Relaxed structures from a DFT study of these cases:
- (cyclopentadienyl)tris(dimethylamido)zirconium adsorbed on amorphous Si3N4 with 4.3 NH2 and 4.3 NH per nm²
- the reaction N-H* + ZrCp(NMe2)3 → N-Zr(C5H5)(NMe2)2* + HNMe2 (ZrCp(NMe2)3 = (cyclopentadienyl)tris(dimethylamido)zirconium) on amorphous Si3N4 with 4.3 NH2 and 4.3 NH per nm²
- the reaction N-H* + ZrCp(NMe2)3 → N-Zr(NMe2)3* + CpH (ZrCp(NMe2)3 = (cyclopentadienyl)tris(dimethylamido)zirconium) on amorphous Si3N4 with 4.3 NH2 and 4.3 NH per nm²
- the reaction ZrCp(NMe2)3 → ZrC11H23N3* (in which the surface's N-Si bond parts; ZrCp(NMe2)3 = (cyclopentadienyl)tris(dimethylamido)zirconium) on amorphous Si3N4 with 4.3 NH2 and 4.3 NH per nm²

They can include metastable forms and reference structures, such as a clean host or a free molecule. Learned potentials proposed many of the starting structures, and made any amorphous part.

A slab (H28N46Si31), relaxed in r2SCAN+rVV10 with the first 39 atoms held:
105
Lattice="10.7284 0 0 0.5929 10.8538 0 0 0 32.5" pbc="T T F"
H 2.188 4.547 6
H 5.754 2.33 6.18
H 10.494 4.26 6.169
H 3.997 7.335 6.398
H 6.981 8.052 6.418
H 3.483 2.948 6.589
H 6.258 10.457 6.727
H 5.228 4.858 6.786
Si 1.007 4.578 6.898
H 1.956 8.568 7.009
H 10.335 1.802 7.178
N 3.734 6.919 7.282
Si 5.192 1.868 7.478
N 3.711 2.662 7.536
N 8.811 6.255 7.483
H 2.967 10.382 7.474
N 5.474 0.144 7.553
H 8.732 0.884 7.606
H 11.187 8.916 7.608
N 0.959 6.191 7.706
Si 7.428 7.49 7.714
N 8.138 0.096 7.828
Si 4.791 5.75 7.882
Si 2.231 7.385 7.867
N 10.335 8.554 8.019
N 1.193 3.546 8.276
Si 10.277 6.88 8.401
N 3.258 10.443 8.433
Si 10.619 2.415 8.501
N 6.178 6.616 8.522
Si 6.696 0.455 8.708
N 6.376 2.136 8.84
Si 2.89 3.427 8.774
Si 9.291 9.658 8.783
Si 8.696 4.95 8.914
N 7.897 8.588 8.904
N 9.094 3.269 8.985
N 3.942 4.813 9.137
N 2.371 7.853 9.543
Si 2.257 0.797 9.611
N 0.537 1.14 9.561
Si 3.472 9.264 9.641
Si 7.495 3.03 9.846
N 9.789 5.977 9.785
N 7.28 4.75 9.907
N 3.077 2.261 9.995
N 4.974 8.643 9.989
Si 6.623 8.932 10.008
Si 6.404 6.203 10.217
N 7.104 10.533 10.341
N 9.655 10.519 10.303
Si 3.923 5.075 10.826
N 3.396 10.567 10.814
Si 10.533 0.261 10.899
Si 2.002 7.067 11.114
N 6.934 7.642 11.148
N 4.995 6.274 11.225
N 2.307 5.333 11.293
Si 10.041 5.755 11.439
N 7.783 2.455 11.466
Si 8.438 10.294 11.485
Si 3.645 2.439 11.623
N 4.643 3.773 11.606
Si 4.784 7.948 11.629
N 0.961 9.67 11.615
N 10.505 4.113 11.776
N 0.41 7.035 11.756
N 3.08 8.013 12.141
N 4.72 1.247 12.239
N 10.474 1.351 12.268
Si 9.439 2.765 12.267
N 8.97 8.815 12.307
Si 4.325 10.702 12.285
Si 1.423 4.234 12.365
Si 10.643 8.549 12.41
Si 6.436 1.735 12.534
H 5.097 4.003 12.486
N 8.761 6.05 12.54
N 2.204 2.693 12.57
Si 7.892 7.499 12.565
N 5.222 9.286 12.693
H 6.185 9.58 12.833
N 7.268 0.267 12.86
Si 2.134 9.346 12.85
H 8.387 5.258 13.05
Si 1.257 1.39 13.269
N 2.906 10.818 13.337
H 7.627 0.009 13.767
N 6.245 2.809 13.844
N 9.08 3.207 13.913
N 0.85 8.773 13.871
N 1.285 4.833 13.997
N 6.972 7.425 14
H 0.909 5.773 14.058
H 7.057 3.297 14.2
H 6.223 8.056 14.234
H 9.825 3.797 14.273
H 8.995 2.418 14.545
H 5.528 2.629 14.528
H 2.151 4.805 14.523
H 0.95 8.104 14.618
H 7.401 7.018 14.816
N 0.828 1.674 14.907
H 0.752 2.638 15.201
H 1.392 1.151 15.561

A slab (C9H44N48Si31Zr), relaxed in r2SCAN+rVV10 with the first 39 atoms held:
133
Lattice="10.7284 0 0 0.5929 10.8538 0 0 0 32.5" pbc="T T F"
H 2.188 4.547 6
H 5.754 2.33 6.18
H 10.494 4.26 6.169
H 3.997 7.335 6.398
H 6.981 8.052 6.418
H 3.483 2.948 6.589
H 6.258 10.457 6.727
H 5.228 4.858 6.786
Si 1.007 4.578 6.898
H 1.956 8.568 7.009
H 10.335 1.802 7.178
N 3.734 6.919 7.282
Si 5.192 1.868 7.478
N 3.711 2.662 7.536
N 8.811 6.255 7.483
H 2.967 10.382 7.474
N 5.474 0.144 7.553
H 8.732 0.884 7.606
H 11.187 8.916 7.608
N 0.959 6.191 7.706
Si 7.428 7.49 7.714
N 8.138 0.096 7.828
Si 4.791 5.75 7.882
Si 2.231 7.385 7.867
N 10.335 8.554 8.019
N 1.193 3.546 8.276
Si 10.277 6.88 8.401
N 3.258 10.443 8.433
Si 10.619 2.415 8.501
N 6.178 6.616 8.522
Si 6.696 0.455 8.708
N 6.376 2.136 8.84
Si 2.89 3.427 8.774
Si 9.291 9.658 8.783
Si 8.696 4.95 8.914
N 7.897 8.588 8.904
N 9.094 3.269 8.985
N 3.942 4.813 9.137
N 2.371 7.853 9.543
Si 2.259 0.795 9.615
N 0.537 1.139 9.561
Si 3.485 9.26 9.63
Si 7.496 3.03 9.839
N 9.804 5.958 9.786
N 7.273 4.74 9.89
N 3.074 2.263 9.999
N 4.98 8.631 10.01
Si 6.642 8.913 10.041
Si 6.43 6.203 10.219
N 7.095 10.53 10.34
N 9.637 10.527 10.315
Si 3.917 5.1 10.821
N 3.42 10.559 10.807
Si 10.518 0.273 10.896
Si 1.963 7.068 11.1
N 7.04 7.591 11.1
N 5.014 6.281 11.249
N 2.292 5.346 11.269
N 7.783 2.465 11.463
Si 10.031 5.744 11.45
Si 8.414 10.341 11.507
Si 3.645 2.451 11.625
N 4.63 3.793 11.601
Si 4.711 7.943 11.621
N 0.957 9.682 11.598
N 10.527 4.116 11.841
N 11.108 7.055 11.755
N 3.036 7.994 12.139
N 4.732 1.272 12.24
N 10.474 1.356 12.272
Si 9.428 2.778 12.283
Si 4.373 10.708 12.257
Si 1.465 4.267 12.4
Si 10.625 8.575 12.407
N 8.948 8.868 12.373
Si 6.44 1.78 12.543
H 5.063 4.05 12.48
N 8.718 6.025 12.506
N 2.219 2.697 12.589
Si 7.9 7.512 12.577
N 5.268 9.284 12.594
Si 2.138 9.368 12.821
N 7.372 0.394 12.895
Si 1.261 1.399 13.228
H 8.605 5.342 13.247
N 2.937 10.831 13.311
H 5.634 9.12 13.525
H 7.752 10.647 13.68
N 6.193 2.809 13.89
N 8.992 3.198 13.914
N 0.853 8.815 13.862
N 1.618 4.989 13.959
H 1.284 5.937 14.061
H 6.399 6.722 14.05
N 7.038 7.524 14.062
H 6.855 3.513 14.178
H 5.287 2.874 14.324
H 8.522 2.453 14.419
H 9.836 3.41 14.438
H 0.965 8.145 14.608
H 1.347 4.417 14.748
N 0.775 1.821 14.837
H 9.379 9.839 14.78
H 3.564 8.354 14.915
H 10.721 1.273 15.18
H 1.53 1.726 15.507
H 4.521 7.028 15.58
C 4.077 8.002 15.819
C 8.943 9.712 15.759
H 3.879 10.61 15.788
H 6.843 0.491 15.901
H 8.477 5.653 15.996
Zr 6.938 8.119 16.082
N 5.079 8.954 16.279
C 7.935 10.499 16.356
H 10.065 7.944 16.524
H 7.447 4.346 16.571
H 3.316 7.822 16.593
C 4.461 10.213 16.632
C 9.318 8.708 16.687
C 7.828 5.347 16.824
H 4.622 0.096 16.907
N 6.745 6.292 17.01
H 3.772 10.093 17.481
H 8.453 5.241 17.726
C 7.687 9.983 17.653
H 5.386 4.906 17.833
C 8.552 8.884 17.864
C 5.841 5.882 18.058
H 5.036 6.61 18.176
H 6.962 10.357 18.361
H 8.6 8.273 18.753
H 6.352 5.784 19.029

A slab (C9H44N48Si31Zr), relaxed in r2SCAN+rVV10 with the first 39 atoms held:
133
Lattice="10.7284 0 0 0.5929 10.8538 0 0 0 32.5" pbc="T T F"
H 2.188 4.547 6
H 5.754 2.33 6.18
H 10.494 4.26 6.169
H 3.997 7.335 6.398
H 6.981 8.052 6.418
H 3.483 2.948 6.589
H 6.258 10.457 6.727
H 5.228 4.858 6.786
Si 1.007 4.578 6.898
H 1.956 8.568 7.009
H 10.335 1.802 7.178
N 3.734 6.919 7.282
Si 5.192 1.868 7.478
N 3.711 2.662 7.536
N 8.811 6.255 7.483
H 2.967 10.382 7.474
N 5.474 0.144 7.553
H 8.732 0.884 7.606
H 11.187 8.916 7.608
N 0.959 6.191 7.706
Si 7.428 7.49 7.714
N 8.138 0.096 7.828
Si 4.791 5.75 7.882
Si 2.231 7.385 7.867
N 10.335 8.554 8.019
N 1.193 3.546 8.276
Si 10.277 6.88 8.401
N 3.258 10.443 8.433
Si 10.619 2.415 8.501
N 6.178 6.616 8.522
Si 6.696 0.455 8.708
N 6.376 2.136 8.84
Si 2.89 3.427 8.774
Si 9.291 9.658 8.783
Si 8.696 4.95 8.914
N 7.897 8.588 8.904
N 9.094 3.269 8.985
N 3.942 4.813 9.137
N 2.371 7.853 9.543
Si 2.259 0.795 9.614
N 0.537 1.138 9.561
Si 3.485 9.26 9.63
Si 7.496 3.03 9.839
N 9.804 5.957 9.786
N 7.273 4.74 9.89
N 3.073 2.263 9.999
N 4.98 8.631 10.01
Si 6.642 8.912 10.041
Si 6.43 6.203 10.219
N 7.095 10.53 10.341
N 9.637 10.526 10.316
Si 3.917 5.1 10.821
N 3.42 10.559 10.807
Si 10.517 0.272 10.896
Si 1.963 7.068 11.1
N 7.041 7.59 11.099
N 5.014 6.282 11.25
N 2.292 5.347 11.268
N 7.783 2.465 11.463
Si 10.031 5.745 11.451
Si 8.414 10.339 11.509
Si 3.645 2.451 11.625
N 4.63 3.794 11.601
Si 4.71 7.943 11.62
N 0.957 9.681 11.598
N 10.527 4.116 11.841
N 11.107 7.055 11.754
N 3.035 7.994 12.14
N 4.733 1.272 12.24
N 10.474 1.356 12.271
Si 9.428 2.778 12.283
Si 4.373 10.708 12.256
Si 1.465 4.267 12.4
Si 10.625 8.575 12.407
N 8.946 8.867 12.376
Si 6.44 1.78 12.543
H 5.064 4.049 12.479
N 8.72 6.024 12.507
N 2.219 2.697 12.588
Si 7.899 7.51 12.577
N 5.269 9.284 12.592
Si 2.138 9.369 12.821
N 7.372 0.394 12.897
Si 1.261 1.399 13.227
H 8.607 5.34 13.248
N 2.938 10.831 13.311
H 5.639 9.122 13.521
H 7.758 10.651 13.686
N 6.194 2.812 13.888
N 8.993 3.199 13.913
N 0.853 8.817 13.861
N 1.621 4.991 13.958
H 6.386 6.716 14.035
H 1.298 5.943 14.058
N 7.028 7.516 14.057
H 6.855 3.518 14.171
H 5.291 2.873 14.328
H 8.517 2.458 14.418
H 9.838 3.407 14.438
H 0.963 8.153 14.614
N 0.774 1.82 14.836
H 1.349 4.424 14.75
H 9.377 9.803 14.787
H 3.539 8.489 14.931
H 10.72 1.272 15.177
H 1.528 1.723 15.507
H 4.464 7.105 15.519
C 4.054 8.08 15.808
C 8.954 9.654 15.769
H 3.969 10.702 15.826
H 6.89 0.456 15.983
H 8.39 5.566 16.009
Zr 6.922 8.091 16.082
N 5.09 8.984 16.289
C 7.972 10.442 16.406
H 7.275 4.296 16.505
H 10.049 7.84 16.461
H 3.298 7.891 16.586
C 9.322 8.615 16.66
C 4.516 10.256 16.669
C 7.697 5.268 16.804
H 4.697 0.098 16.988
N 6.657 6.26 16.987
H 3.8 10.136 17.497
H 5.2 4.928 17.735
H 8.283 5.102 17.722
C 7.734 9.892 17.691
C 8.579 8.77 17.853
C 5.709 5.867 18.002
H 4.946 6.637 18.134
H 7.028 10.26 18.421
H 8.629 8.131 18.722
H 6.195 5.703 18.977

A slab (H28N46Si31), relaxed in r2SCAN+rVV10 with the first 39 atoms held:
105
Lattice="10.7284 0 0 0.5929 10.8538 0 0 0 32.5" pbc="T T F"
H 2.188 4.547 6
H 5.754 2.33 6.18
H 10.494 4.26 6.169
H 3.997 7.335 6.398
H 6.981 8.052 6.418
H 3.483 2.948 6.589
H 6.258 10.457 6.727
H 5.228 4.858 6.786
Si 1.007 4.578 6.898
H 1.956 8.568 7.009
H 10.335 1.802 7.178
N 3.734 6.919 7.282
Si 5.192 1.868 7.478
N 3.711 2.662 7.536
N 8.811 6.255 7.483
H 2.967 10.382 7.474
N 5.474 0.144 7.553
H 8.732 0.884 7.606
H 11.187 8.916 7.608
N 0.959 6.191 7.706
Si 7.428 7.49 7.714
N 8.138 0.096 7.828
Si 4.791 5.75 7.882
Si 2.231 7.385 7.867
N 10.335 8.554 8.019
N 1.193 3.546 8.276
Si 10.277 6.88 8.401
N 3.258 10.443 8.433
Si 10.619 2.415 8.501
N 6.178 6.616 8.522
Si 6.696 0.455 8.708
N 6.376 2.136 8.84
Si 2.89 3.427 8.774
Si 9.291 9.658 8.783
Si 8.696 4.95 8.914
N 7.897 8.588 8.904
N 9.094 3.269 8.985
N 3.942 4.813 9.137
N 2.371 7.853 9.543
Si 2.254 0.796 9.613
N 0.534 1.143 9.567
Si 3.473 9.263 9.638
Si 7.493 3.032 9.843
N 9.796 5.967 9.787
N 7.275 4.749 9.897
N 3.075 2.262 9.995
N 4.974 8.639 9.991
Si 6.623 8.931 10.008
Si 6.407 6.202 10.218
N 7.101 10.533 10.34
N 9.649 10.517 10.303
Si 3.916 5.082 10.822
N 3.397 10.564 10.811
Si 10.521 0.266 10.902
Si 1.999 7.076 11.108
N 6.937 7.641 11.147
N 4.997 6.272 11.229
N 2.303 5.345 11.284
Si 10.057 5.751 11.448
N 7.772 2.461 11.466
Si 8.433 10.294 11.488
Si 3.637 2.435 11.624
N 4.63 3.776 11.61
Si 4.782 7.947 11.631
N 0.959 9.682 11.622
N 0.41 7.051 11.741
N 10.532 4.109 11.805
N 3.077 8.015 12.146
N 4.718 1.245 12.23
N 10.446 1.353 12.278
Si 9.426 2.79 12.27
N 8.965 8.82 12.314
Si 4.325 10.699 12.28
Si 1.457 4.259 12.396
Si 10.64 8.553 12.409
Si 6.428 1.74 12.528
H 5.049 4.044 12.492
N 8.751 6.038 12.512
N 2.204 2.681 12.579
Si 7.897 7.489 12.561
N 5.223 9.284 12.694
H 6.187 9.576 12.829
N 7.269 0.28 12.858
Si 2.131 9.352 12.855
H 8.52 5.276 13.143
Si 1.239 1.392 13.236
N 2.908 10.829 13.33
H 8.168 10.845 13.773
N 6.23 2.743 13.897
N 9.003 3.284 13.879
N 0.846 8.777 13.875
N 1.474 4.99 13.956
H 1.874 5.911 14.048
N 6.978 7.409 14.001
H 6.818 3.537 14.091
H 6.24 8.053 14.239
H 5.342 2.76 14.371
H 9.823 3.611 14.381
H 8.511 2.619 14.463
H 0.934 8.072 14.592
H 1.682 4.403 14.749
N 0.756 1.811 14.84
H 7.43 7.033 14.82
H 10.614 1.388 15.135
H 1.461 1.585 15.532

A slab (C6H45N49Si31Zr), relaxed in r2SCAN+rVV10 with the first 39 atoms held:
132
Lattice="10.7284 0 0 0.5929 10.8538 0 0 0 32.5" pbc="T T F"
H 2.188 4.547 6
H 5.754 2.33 6.18
H 10.494 4.26 6.169
H 3.997 7.335 6.398
H 6.981 8.052 6.418
H 3.483 2.948 6.589
H 6.258 10.457 6.727
H 5.228 4.858 6.786
Si 1.007 4.578 6.898
H 1.956 8.568 7.009
H 10.335 1.802 7.178
N 3.734 6.919 7.282
Si 5.192 1.868 7.478
N 3.711 2.662 7.536
N 8.811 6.255 7.483
H 2.967 10.382 7.474
N 5.474 0.144 7.553
H 8.732 0.884 7.606
H 11.187 8.916 7.608
N 0.959 6.191 7.706
Si 7.428 7.49 7.714
N 8.138 0.096 7.828
Si 4.791 5.75 7.882
Si 2.231 7.385 7.867
N 10.335 8.554 8.019
N 1.193 3.546 8.276
Si 10.277 6.88 8.401
N 3.258 10.443 8.433
Si 10.619 2.415 8.501
N 6.178 6.616 8.522
Si 6.696 0.455 8.708
N 6.376 2.136 8.84
Si 2.89 3.427 8.774
Si 9.291 9.658 8.783
Si 8.696 4.95 8.914
N 7.897 8.588 8.904
N 9.094 3.269 8.985
N 3.942 4.813 9.137
N 2.371 7.853 9.543
Si 2.255 0.795 9.611
N 0.538 1.141 9.559
Si 3.477 9.264 9.64
Si 7.49 3.032 9.848
N 9.794 5.968 9.788
N 7.279 4.752 9.905
N 3.077 2.259 9.99
N 4.977 8.639 9.995
Si 6.627 8.932 10.013
Si 6.41 6.207 10.221
N 7.104 10.534 10.34
N 9.653 10.526 10.301
Si 3.934 5.078 10.821
N 3.398 10.565 10.811
Si 10.532 0.265 10.9
Si 2.003 7.083 11.114
N 4.999 6.277 11.233
N 6.945 7.641 11.152
N 2.326 5.346 11.316
Si 10.043 5.755 11.448
N 7.768 2.458 11.47
Si 8.437 10.304 11.487
Si 3.657 2.441 11.609
N 4.671 3.766 11.575
Si 4.781 7.953 11.637
N 0.962 9.67 11.608
N 0.411 7.042 11.744
N 10.505 4.105 11.81
N 4.714 1.244 12.233
N 3.077 8.02 12.15
N 10.477 1.353 12.265
Si 9.413 2.753 12.279
Si 1.427 4.246 12.349
N 8.973 8.825 12.302
Si 4.315 10.704 12.289
Si 10.643 8.553 12.405
Si 6.419 1.738 12.544
H 5.092 4.018 12.462
N 8.763 6.05 12.546
N 2.231 2.722 12.563
Si 7.901 7.504 12.573
N 5.218 9.29 12.7
H 6.18 9.585 12.843
N 7.266 0.277 12.862
Si 2.127 9.364 12.854
H 8.503 5.272 13.146
Si 1.259 1.437 13.271
N 2.894 10.839 13.33
H 3.773 5.345 13.712
H 8.178 10.847 13.776
N 6.213 2.754 13.896
N 9.007 3.189 13.911
N 0.843 8.786 13.871
N 1.338 4.951 13.986
H 1.848 5.829 14.045
N 7.006 7.465 14.019
H 6.827 3.527 14.098
H 0.376 5.177 14.228
H 6.235 8.069 14.251
H 8.386 2.54 14.383
H 5.323 2.831 14.375
H 9.876 3.156 14.448
H 5.395 5.349 14.382
C 4.329 5.417 14.645
H 0.934 8.121 14.625
N 0.909 2.012 14.821
H 7.4 7.012 14.828
H 4.191 6.445 15.033
H 0.472 1.323 15.427
N 3.938 4.407 15.603
H 3.46 1.008 15.84
Zr 2.054 3.476 15.906
H 5.913 4.211 16.364
C 4.888 4.432 16.707
H 11.024 6.723 16.792
C 3.373 1.015 16.933
H 2.043 6.402 16.87
N 0.846 4.691 17.027
H 9.454 4.756 17.078
H 2.89 0.066 17.213
H 4.926 5.425 17.185
H 4.393 1.002 17.35
C 1.071 6.096 17.267
N 2.618 2.163 17.392
H 10.177 3.161 17.35
H 4.621 3.7 17.47
C 10.305 4.231 17.542
H 1.059 6.337 18.34
H 10.227 4.381 18.629
C 2.485 2.183 18.826
H 1.91 3.057 19.139
H 1.976 1.282 19.204
H 3.465 2.224 19.328

A slab (C6H45N49Si31Zr), relaxed in r2SCAN+rVV10 with the first 39 atoms held:
132
Lattice="10.7284 0 0 0.5929 10.8538 0 0 0 32.5" pbc="T T F"
H 2.188 4.547 6
H 5.754 2.33 6.18
H 10.494 4.26 6.169
H 3.997 7.335 6.398
H 6.981 8.052 6.418
H 3.483 2.948 6.589
H 6.258 10.457 6.727
H 5.228 4.858 6.786
Si 1.007 4.578 6.898
H 1.956 8.568 7.009
H 10.335 1.802 7.178
N 3.734 6.919 7.282
Si 5.192 1.868 7.478
N 3.711 2.662 7.536
N 8.811 6.255 7.483
H 2.967 10.382 7.474
N 5.474 0.144 7.553
H 8.732 0.884 7.606
H 11.187 8.916 7.608
N 0.959 6.191 7.706
Si 7.428 7.49 7.714
N 8.138 0.096 7.828
Si 4.791 5.75 7.882
Si 2.231 7.385 7.867
N 10.335 8.554 8.019
N 1.193 3.546 8.276
Si 10.277 6.88 8.401
N 3.258 10.443 8.433
Si 10.619 2.415 8.501
N 6.178 6.616 8.522
Si 6.696 0.455 8.708
N 6.376 2.136 8.84
Si 2.89 3.427 8.774
Si 9.291 9.658 8.783
Si 8.696 4.95 8.914
N 7.897 8.588 8.904
N 9.094 3.269 8.985
N 3.942 4.813 9.137
N 2.371 7.853 9.543
Si 2.255 0.795 9.612
N 0.538 1.142 9.56
Si 3.476 9.264 9.64
Si 7.491 3.032 9.848
N 9.794 5.968 9.788
N 7.279 4.752 9.905
N 3.077 2.259 9.99
N 4.977 8.64 9.995
Si 6.626 8.931 10.013
Si 6.41 6.207 10.221
N 7.104 10.534 10.34
N 9.653 10.525 10.302
Si 3.933 5.079 10.821
N 3.397 10.564 10.812
Si 10.532 0.265 10.902
Si 2.001 7.084 11.114
N 4.999 6.278 11.234
N 6.947 7.64 11.15
N 2.325 5.347 11.313
Si 10.042 5.755 11.447
N 7.768 2.458 11.469
Si 8.437 10.303 11.487
Si 3.657 2.442 11.609
N 4.669 3.768 11.576
Si 4.779 7.953 11.637
N 0.961 9.671 11.61
N 0.41 7.043 11.744
N 10.504 4.105 11.809
N 4.714 1.244 12.229
N 3.075 8.02 12.151
N 10.476 1.354 12.268
Si 9.412 2.754 12.279
Si 1.427 4.246 12.346
N 8.971 8.824 12.305
Si 4.315 10.705 12.289
Si 10.642 8.553 12.407
Si 6.419 1.737 12.543
H 5.088 4.019 12.464
N 8.763 6.049 12.546
N 2.229 2.722 12.56
Si 7.9 7.503 12.572
N 5.218 9.289 12.699
H 6.18 9.584 12.842
N 7.266 0.277 12.861
Si 2.127 9.365 12.856
H 8.503 5.271 13.147
Si 1.26 1.439 13.272
N 2.895 10.841 13.33
H 3.779 5.353 13.748
H 8.176 10.847 13.776
N 6.21 2.752 13.894
N 9.003 3.197 13.908
N 0.842 8.786 13.872
N 1.337 4.96 13.979
H 1.856 5.833 14.033
N 7 7.457 14.017
H 6.82 3.527 14.096
H 0.377 5.201 14.213
H 6.233 8.067 14.249
H 8.386 2.548 14.387
H 5.319 2.823 14.373
H 9.871 3.181 14.448
H 5.395 5.315 14.424
H 0.93 8.127 14.632
C 4.33 5.396 14.686
N 0.91 2.013 14.823
H 7.402 7.016 14.829
H 4.208 6.417 15.095
H 0.439 1.339 15.421
N 3.921 4.371 15.621
Zr 2.008 3.499 15.916
H 3.275 0.913 16.035
H 5.9 4.131 16.359
H 10.85 6.728 16.525
C 4.879 4.346 16.719
H 1.882 6.5 16.663
H 9.367 4.712 16.959
N 0.761 4.755 16.956
C 3.189 1.018 17.123
C 0.915 6.184 17.069
H 4.93 5.319 17.236
H 10.165 3.195 17.413
H 2.666 0.119 17.488
H 4.207 0.997 17.545
N 2.485 2.234 17.476
H 4.612 3.587 17.454
C 10.232 4.285 17.492
H 0.87 6.524 18.114
H 10.12 4.544 18.556
C 2.349 2.378 18.905
H 1.806 3.295 19.142
H 1.808 1.529 19.353
H 3.329 2.426 19.406

A slab (H28N46Si31), relaxed in r2SCAN+rVV10 with the first 39 atoms held:
105
Lattice="10.7284 0 0 0.5929 10.8538 0 0 0 32.5" pbc="T T F"
H 2.188 4.547 6
H 5.754 2.33 6.18
H 10.494 4.26 6.169
H 3.997 7.335 6.398
H 6.981 8.052 6.418
H 3.483 2.948 6.589
H 6.258 10.457 6.727
H 5.228 4.858 6.786
Si 1.007 4.578 6.898
H 1.956 8.568 7.009
H 10.335 1.802 7.178
N 3.734 6.919 7.282
Si 5.192 1.868 7.478
N 3.711 2.662 7.536
N 8.811 6.255 7.483
H 2.967 10.382 7.474
N 5.474 0.144 7.553
H 8.732 0.884 7.606
H 11.187 8.916 7.608
N 0.959 6.191 7.706
Si 7.428 7.49 7.714
N 8.138 0.096 7.828
Si 4.791 5.75 7.882
Si 2.231 7.385 7.867
N 10.335 8.554 8.019
N 1.193 3.546 8.276
Si 10.277 6.88 8.401
N 3.258 10.443 8.433
Si 10.619 2.415 8.501
N 6.178 6.616 8.522
Si 6.696 0.455 8.708
N 6.376 2.136 8.84
Si 2.89 3.427 8.774
Si 9.291 9.658 8.783
Si 8.696 4.95 8.914
N 7.897 8.588 8.904
N 9.094 3.269 8.985
N 3.942 4.813 9.137
N 2.371 7.853 9.543
Si 2.202 0.773 9.622
N 0.482 1.077 9.578
Si 3.512 9.249 9.63
Si 7.539 2.992 9.784
N 9.809 5.955 9.779
N 7.286 4.71 9.925
N 3.045 2.239 10.012
N 5.031 8.658 10.05
Si 6.718 8.965 10.11
Si 6.47 6.216 10.224
N 7.022 10.659 10.284
N 9.587 10.413 10.412
Si 3.96 5.057 10.839
N 3.303 10.516 10.828
Si 10.52 0.113 10.967
Si 1.954 7.04 11.123
N 8.094 2.132 11.19
N 7.112 7.62 11.154
Si 7.722 0.372 11.29
N 2.336 5.312 11.31
N 5.059 6.254 11.258
Si 10.009 5.657 11.429
N 4.645 3.709 11.61
Si 4.732 7.918 11.646
Si 3.6 2.404 11.651
N 10.549 4.033 11.748
N 11.09 6.937 11.831
N 0.854 9.526 11.782
Si 9.526 2.651 12.173
N 3.051 7.96 12.152
N 10.549 1.25 12.297
Si 4.183 10.579 12.32
N 4.516 1.145 12.393
H 5.204 3.931 12.421
Si 1.434 4.213 12.387
N 8.627 5.797 12.419
N 2.2 2.668 12.622
Si 7.842 7.271 12.689
Si 10.618 8.375 12.672
N 5.176 9.223 12.723
H 6.149 9.502 12.823
N 7.242 0.219 12.917
Si 2.094 9.237 12.951
Si 6.024 1.27 13.138
H 8.494 5.069 13.112
N 8.987 8.473 13.071
Si 1.276 1.345 13.324
H 8.65 9.405 13.34
N 2.835 10.72 13.396
N 8.924 3.047 13.764
H 5.941 6.519 13.88
N 1.278 4.811 14.012
N 6.794 7.041 14.029
N 0.953 8.592 14.039
H 0.961 5.77 14.09
H 8.751 2.19 14.284
N 6.008 2.499 14.264
H 9.62 3.575 14.283
H 6.854 2.982 14.536
H 5.148 2.911 14.589
H 2.104 4.693 14.586
H 6.592 7.832 14.623
H 1.092 7.969 14.816
N 0.976 1.758 14.948
H 0.721 2.705 15.184
H 0.574 1.077 15.573
